Relaxed surfaces of La4O4NF (P2/m)

Miller indices refer to the conventional cell with roughly a = 6.8 Å, b = 4.0 Å, c = 6.2 Å, beta = 90.3°. A slab's termination, or an adsorbate's site, needn't be the most stable one. Unless it was free, the lattice is the bulk crystal's, which may come from another functional.

A (11-1) slab (4 F, 16 La, 4 N and 16 O atoms), relaxed in r2SCAN:
40
Lattice="7.378 0 0 -2.2308 7.6209 0 0 0 26.6038" pbc="T T F"
O 1.73 4.638 7.84
O 3.006 0.805 8.057
La 1.46 2.399 8.545
La 0.12 6.293 8.58
La 3.739 5.316 8.833
F 6.28 3.736 8.938
N 5.053 7.446 8.973
La 5.049 1.311 9.232
O 3.426 3.147 9.701
O 2.184 6.676 9.776
O 0.908 2.293 10.832
O -0.311 6.01 10.893
La 0.241 0.069 11.432
N 5.17 1.42 11.631
La -0.69 3.799 11.607
F 4.195 5.239 11.774
La 2.965 2.783 12.039
La 1.707 6.712 12.03
O 2.316 0.609 12.765
O 1.364 4.471 12.778
O 6.053 3.705 13.839
O 4.774 7.464 13.826
La 5.403 1.531 14.564
La 4.431 5.223 14.574
F 1.943 6.696 14.829
La 1.68 0.515 14.997
N 3.198 2.895 14.972
La 0.75 4.245 15.171
O -0.93 5.925 15.711
O 0.082 2.021 15.772
O 3.954 5.259 16.827
O 4.943 1.167 16.903
La 3.319 3.003 17.372
N 1.085 4.489 17.63
F 2.089 0.578 17.666
La 2.399 6.619 17.771
La -1.36 5.642 18.024
La -0.47 1.915 18.059
O 5.362 3.509 18.547
O 4.407 7.297 18.764

A (201) slab (4 F, 16 La, 4 N and 16 O atoms), relaxed in r2SCAN:
40
Lattice="3.9635 0 0 0 14.3266 0 0 0 26.6659" pbc="T T F"
O 1.982 6.942 7.976
O 0 13.988 8.085
La 0 5.969 8.612
La 1.982 12.836 8.626
F 1.982 3.606 8.902
La 1.982 9.142 9.081
N 0 10.769 9.118
La 0 1.682 9.244
O 1.982 0.671 9.799
O 0 7.849 9.896
O 0 5.152 10.783
O 1.982 12.441 10.982
La 0 11.322 11.51
La 1.982 3.896 11.58
N 0 2.112 11.714
F 1.982 9.179 11.731
La 1.982 0.231 12.108
La 0 7.171 12.127
O 1.982 6.119 12.739
O 0 13.455 12.933
O 0 10.428 13.733
O 1.982 3.438 13.927
La 0 2.386 14.539
La 1.982 9.326 14.557
F 1.982 0.378 14.935
N 0 7.445 14.952
La 1.982 5.66 15.085
La 0 12.561 15.156
O 1.982 11.443 15.684
O 0 4.405 15.882
O 0 1.708 16.77
O 1.982 8.886 16.867
La 0 7.875 17.422
N 0 13.115 17.548
La 1.982 0.415 17.585
F 1.982 5.951 17.764
La 1.982 11.047 18.04
La 0 3.588 18.054
O 0 9.895 18.581
O 1.982 2.615 18.69

A (101) slab (6 F, 24 La, 6 N and 24 O atoms), relaxed in r2SCAN:
60
Lattice="7.9269 0 0 0 9.358 0 0 0 29.365" pbc="T T F"
O 1.982 0.952 8.038
F 1.982 7.335 7.997
O 5.945 0.628 8.058
La 0.102 8.989 8.334
La 3.862 8.989 8.334
La 5.945 2.374 9.778
La 1.982 2.486 9.799
O 4.027 7.435 10.06
O 7.864 7.435 10.06
O 0.044 1.012 10.166
O 3.919 1.012 10.166
N 4.036 4.088 10.29
N 7.854 4.088 10.29
La 1.982 6.068 10.354
La 5.945 5.907 10.504
O 1.982 7.777 12.149
La 3.992 8.921 12.051
La 7.898 8.921 12.051
O 5.945 7.713 12.247
F 5.945 1.594 12.309
F 1.982 1.728 12.362
O 1.982 4.971 12.505
O 5.945 4.913 12.626
La 0.02 3.725 12.777
La 3.943 3.725 12.777
La 1.982 6.623 14.286
La 5.945 6.607 14.352
O 3.993 2.249 14.65
O 7.897 2.249 14.65
O 0.03 5.267 14.715
O 3.934 5.267 14.715
N 0 8.437 14.683
N 3.963 8.437 14.683
La 1.982 0.909 15.014
La 5.945 0.893 15.079
La 3.984 3.791 16.588
La 7.907 3.791 16.588
O 1.982 2.603 16.739
O 5.945 2.545 16.86
F 5.945 5.788 17.003
F 1.982 5.922 17.056
O 1.982 9.161 17.118
O 5.945 9.097 17.216
La 0.029 7.953 17.314
La 3.935 7.953 17.314
La 1.982 1.609 18.861
La 5.945 1.448 19.011
N 0.073 3.428 19.075
N 3.89 3.428 19.075
O 4.008 6.504 19.199
O 7.883 6.504 19.199
O 0.063 0.081 19.305
O 3.9 0.081 19.305
La 5.945 5.03 19.566
La 1.982 5.142 19.587
La 4.065 7.885 21.031
La 7.825 7.885 21.031
O 5.945 6.564 21.327
O 1.982 6.888 21.307
F 5.945 0.18 21.368

A (001) slab (3 F, 12 La, 3 N and 12 O atoms), relaxed in r2SCAN:
30
Lattice="3.9635 0 0 0 6.8808 0 0 0 32.6598" pbc="T T F"
O 1.982 1.255 7.759
O 0 4.635 8.314
La 0 2.249 8.465
La 1.982 5.956 8.644
N 0 0.331 10.057
F 1.982 3.506 10.233
La 1.982 1.261 11.596
La 0 4.79 11.753
O 0 2.53 12.306
O 1.982 5.864 12.331
O 1.982 1.356 14.065
O 0 4.728 14.19
La 0 2.399 14.695
La 1.982 6.011 14.842
N 0 0.218 16.33
F 1.982 3.658 16.33
La 1.982 1.306 17.818
La 0 4.918 17.965
O 0 2.589 18.47
O 1.982 5.96 18.595
O 1.982 1.453 20.329
O 0 4.787 20.354
La 0 2.527 20.907
La 1.982 6.056 21.064
F 1.982 3.81 22.427
N 0 0.105 22.603
La 1.982 1.361 24.016
La 0 5.068 24.195
O 0 2.682 24.345
O 1.982 6.061 24.9

A (100) slab (4 F, 16 La, 4 N and 16 O atoms), relaxed in r2SCAN:
40
Lattice="7.378 0 0 3.1197 6.686 0 0 0 29.3995" pbc="T T F"
F 3.863 4.81 8.205
O 1.798 1.227 9.046
O 7.121 4.453 9.046
La 3.759 2.522 9.197
La 9.123 5.683 9.197
O 4.41 0.459 9.96
La 5.438 5.813 9.964
La 7.521 2.441 10.159
O 2.132 3.707 10.247
N 4.969 3.189 11.192
N 10.24 6.497 11.192
La 4.979 0.821 12.268
O 6 6.171 12.312
La 2.864 4.173 12.379
O 8.048 2.776 12.467
La 1.319 0.793 13.455
La 6.525 4.203 13.455
O 3.323 2.083 13.651
O 8.541 5.473 13.651
F 6.117 1.546 14.747
F 4.076 4.946 14.652
O 1.651 1.019 15.748
O 6.87 4.409 15.748
La 3.668 2.288 15.945
La 8.874 5.699 15.945
O 2.145 3.716 16.932
La 7.329 2.318 17.021
O 4.192 0.321 17.088
La 5.214 5.67 17.131
N 5.224 3.303 18.208
N 10.451 6.68 18.208
O 8.061 2.784 19.153
La 2.671 4.051 19.24
La 4.755 0.679 19.436
O 5.782 6.032 19.439
La 1.069 0.809 20.203
La 6.434 3.97 20.203
O 3.072 2.038 20.354
O 8.395 5.265 20.354
F 6.33 1.682 21.194

A (11-1) slab (6 F, 24 La, 6 N and 24 O atoms), relaxed in r2SCAN with the first 20 atoms held:
60
Lattice="7.378 0 0 -2.2308 7.6209 0 0 0 32.6395" pbc="T T F"
O 6.097 3.739 13.898
O 4.841 7.43 13.856
La 5.439 1.529 14.487
La 4.492 5.235 14.655
N 3.12 2.876 14.811
F 2.004 6.687 14.811
La 1.748 0.517 14.967
La 0.8 4.224 15.135
O 0.142 2.013 15.724
O -0.833 5.944 15.766
O 4.943 1.247 16.874
O 3.968 5.177 16.915
La 3.31 2.967 17.505
La 2.363 6.673 17.673
F 2.106 0.504 17.829
N 0.991 4.314 17.829
La -0.382 1.955 17.985
La -1.329 5.662 18.153
O 5.391 3.451 18.742
O 4.416 7.382 18.784
O 1.741 4.648 7.843
O 3.023 0.827 8.077
La 1.466 2.416 8.572
La 0.125 6.309 8.569
La 3.748 5.323 8.824
F 6.282 3.733 8.93
N 5.062 7.458 8.971
La 5.05 1.33 9.257
O 3.44 3.165 9.724
O 2.201 6.691 9.774
O 0.885 2.303 10.848
O -0.312 6.003 10.86
La 0.246 0.064 11.433
La -0.718 3.81 11.612
N 5.201 1.424 11.699
F 4.189 5.24 11.836
La 1.706 6.694 12.014
La 2.935 2.797 12.103
O 2.313 0.576 12.726
O 1.304 4.488 12.763
O 2.807 2.703 19.877
O 1.797 6.614 19.913
La 1.175 4.393 20.537
La 2.405 0.496 20.626
F -0.079 1.951 20.804
N -1.091 5.766 20.941
La 4.828 3.38 21.027
La 3.864 7.126 21.206
O 4.423 1.187 21.779
O 3.226 4.887 21.792
O 1.909 0.499 22.865
O 0.67 4.025 22.916
La -0.94 5.86 23.382
F 5.206 3.457 23.71
N 4.195 7.353 23.669
La 0.362 1.868 23.815
La 3.985 0.881 24.071
La 2.644 4.774 24.067
O 1.087 6.363 24.563
O 2.369 2.543 24.796
